Relaxed structures: Fm-3m RbI(110) on I41/amd TiO2(101)

2 cells of RbI(110) on 4 of TiO2(101), with [001] along [010]; the film is strained by +3.5% and −1.0% in the plane and +0.3% along its normal. The learned potential PET-MAD placed the film on the substrate, for up to three pairs of terminations. DFT then relaxed up to 6 Å on each side of the interface, with the rest of the substrate held and the rest of the film rigid, and the same atoms of each slab alone.

The interface (14 I, 96 O, 14 Rb and 48 Ti atoms), relaxed in r2SCAN+rVV10:
172
Lattice="-7.5706 0 0 0 -10.2416 0 0 0 51.2" pbc="T T F"
O -3.79 -9.292 6.84
O -0.004 -9.292 6.84
O -5.682 -4.171 6.84
O -1.897 -4.171 6.84
O -5.68 -7.179 7.473
O -1.895 -7.179 7.473
O -3.788 -2.058 7.473
O -0.002 -2.058 7.473
Ti -3.789 -7.681 7.694
Ti -0.004 -7.681 7.694
Ti -5.682 -2.56 7.694
Ti -1.896 -2.56 7.694
O -3.788 -5.726 8.244
O -0.003 -5.726 8.244
O -5.681 -0.605 8.244
O -1.896 -0.605 8.244
Ti -5.687 -5.349 8.262
Ti -1.901 -5.349 8.262
Ti -3.794 -0.228 8.262
Ti -0.009 -0.228 8.262
O -3.787 -8.616 9.204
O -0.002 -8.616 9.204
O -5.68 -3.495 9.204
O -1.895 -3.495 9.204
O -5.679 -5.74 10.301
O -1.894 -5.74 10.301
O -3.787 -0.619 10.301
O -0.001 -0.619 10.301
Ti -7.567 -9.104 11.098
Ti -3.781 -9.104 11.098
Ti -5.674 -3.983 11.098
Ti -1.889 -3.983 11.098
O -5.678 -8.701 11.224
O -1.893 -8.701 11.224
O -3.785 -3.581 11.224
O 0 -3.581 11.224
O -3.785 -7.223 11.78
O 0 -7.223 11.78
O -5.678 -2.102 11.78
O -1.893 -2.102 11.78
Ti -5.678 -6.856 11.926
Ti -1.893 -6.856 11.926
Ti -3.785 -1.735 11.926
Ti 0 -1.735 11.926
O -3.785 -10.133 12.659
O 0 -10.133 12.659
O -5.678 -5.012 12.659
O -1.893 -5.012 12.659
O -5.678 -7.189 13.83
O -1.893 -7.189 13.83
O -3.785 -2.068 13.83
O 0 -2.068 13.83
Ti -5.678 -5.345 14.564
Ti -1.893 -5.345 14.564
Ti -3.785 -0.224 14.564
Ti 0 -0.224 14.564
O -5.678 -10.099 14.71
O -1.893 -10.099 14.71
O -3.785 -4.978 14.71
O 0 -4.978 14.71
O -3.785 -8.622 15.297
O 0 -8.622 15.297
O -5.678 -3.501 15.297
O -1.893 -3.501 15.297
Ti -5.678 -8.255 15.443
Ti -1.893 -8.255 15.443
Ti -3.785 -3.134 15.443
Ti 0 -3.134 15.443
O -5.678 -6.411 16.176
O -1.893 -6.411 16.176
O -3.785 -1.291 16.176
O 0 -1.291 16.176
O -5.678 -8.588 17.348
O -1.893 -8.588 17.348
O -3.785 -3.467 17.348
O 0 -3.467 17.348
Ti -5.678 -6.744 18.081
Ti -1.893 -6.744 18.081
Ti -3.785 -1.623 18.081
Ti 0 -1.623 18.081
O -3.785 -6.377 18.227
O 0 -6.377 18.227
O -5.678 -1.256 18.227
O -1.893 -1.256 18.227
O -3.785 -10.021 18.814
O 0 -10.021 18.814
O -5.678 -4.9 18.814
O -1.893 -4.9 18.814
Ti -5.678 -9.654 18.96
Ti -1.893 -9.654 18.96
Ti -3.785 -4.533 18.96
Ti 0 -4.533 18.96
O -5.678 -7.81 19.694
O -1.893 -7.81 19.694
O -3.785 -2.69 19.694
O 0 -2.69 19.694
O -5.678 -9.987 20.865
O -1.893 -9.987 20.865
O -3.785 -4.866 20.865
O 0 -4.866 20.865
Ti -5.678 -8.143 21.598
Ti -1.893 -8.143 21.598
Ti -3.785 -3.022 21.598
Ti 0 -3.022 21.598
O -7.57 -7.792 21.741
O -3.784 -7.777 21.717
O -5.679 -2.671 21.741
O -1.894 -2.656 21.717
O -5.679 -6.299 22.304
O -1.889 -6.309 22.317
O -7.569 -1.179 22.305
O -3.788 -1.188 22.317
Ti -3.784 -5.907 22.402
Ti -1.893 -0.787 22.402
Ti -7.569 -5.911 22.472
Ti -5.679 -0.79 22.472
O -5.652 -9.252 23.224
O -1.909 -9.241 23.217
O -3.769 -4.12 23.217
O -0.025 -4.131 23.224
O -3.804 -6.337 24.289
O -1.874 -1.216 24.289
O -7.545 -6.364 24.382
O -5.702 -1.243 24.382
Ti -5.679 -9.621 25.211
Ti -1.869 -9.578 25.201
Ti -7.568 -4.5 25.211
Ti -3.807 -4.457 25.202
O -7.564 -9.221 25.27
O -3.778 -9.23 25.302
O -5.684 -4.1 25.27
O -1.899 -4.109 25.301
Ti -3.792 -7.26 25.788
Ti -1.885 -2.139 25.788
O -5.65 -7.765 26.004
O -1.907 -7.781 26.022
Ti -7.55 -7.284 26.007
O -3.769 -2.66 26.022
O -0.027 -2.644 26.004
Ti -5.697 -2.163 26.006
O -3.75 -5.662 26.664
O -0.061 -5.608 26.713
O -5.617 -0.487 26.713
O -1.926 -0.541 26.664
Rb -3.68 -9.671 28.618
Rb -1.998 -4.544 28.62
I -7.491 -8.399 28.812
I -5.756 -3.278 28.812
I -2.895 -6.393 31.441
Rb -6.528 -6.145 31.397
I -2.771 -1.274 31.438
Rb -6.708 -1.025 31.399
I -6.615 -8.831 33.992
Rb -2.829 -8.831 33.992
I -6.615 -3.711 33.992
Rb -2.829 -3.711 33.992
Rb -6.615 -6.271 36.586
I -2.829 -6.271 36.586
Rb -6.615 -1.15 36.586
I -2.829 -1.15 36.586
I -6.615 -8.831 39.181
Rb -2.829 -8.831 39.181
I -6.615 -3.711 39.181
Rb -2.829 -3.711 39.181
Rb -6.606 -6.272 41.818
I -2.827 -6.267 41.822
Rb -6.606 -1.151 41.818
I -2.827 -1.146 41.822
I -6.618 -8.828 44.339
Rb -2.828 -8.829 44.261
I -6.618 -3.708 44.339
Rb -2.828 -3.708 44.261

The strained slab of Fm-3m RbI(110) alone (14 I and 14 Rb atoms), relaxed in r2SCAN+rVV10:
28
Lattice="-7.5706 0 0 0 -10.2416 0 0 0 28.8" pbc="T T F"
I -6.612 -8.777 6.643
I -6.598 -3.655 6.645
Rb -2.819 -8.777 6.72
Rb -2.815 -3.652 6.724
Rb -6.593 -6.221 9.163
I -2.813 -6.216 9.171
Rb -6.606 -1.098 9.166
I -2.821 -1.094 9.178
I -6.605 -8.779 11.81
Rb -2.819 -8.779 11.81
I -6.605 -3.658 11.81
Rb -2.819 -3.658 11.81
Rb -6.605 -6.218 14.405
I -2.819 -6.218 14.405
Rb -6.605 -1.097 14.405
I -2.819 -1.097 14.405
I -6.605 -8.779 16.999
Rb -2.819 -8.779 16.999
I -6.605 -3.658 16.999
Rb -2.819 -3.658 16.999
Rb -6.596 -6.219 19.636
I -2.817 -6.214 19.64
Rb -6.596 -1.098 19.636
I -2.817 -1.093 19.64
Rb -2.818 -8.776 22.079
Rb -2.818 -3.655 22.079
I -6.608 -8.775 22.157
I -6.608 -3.655 22.157
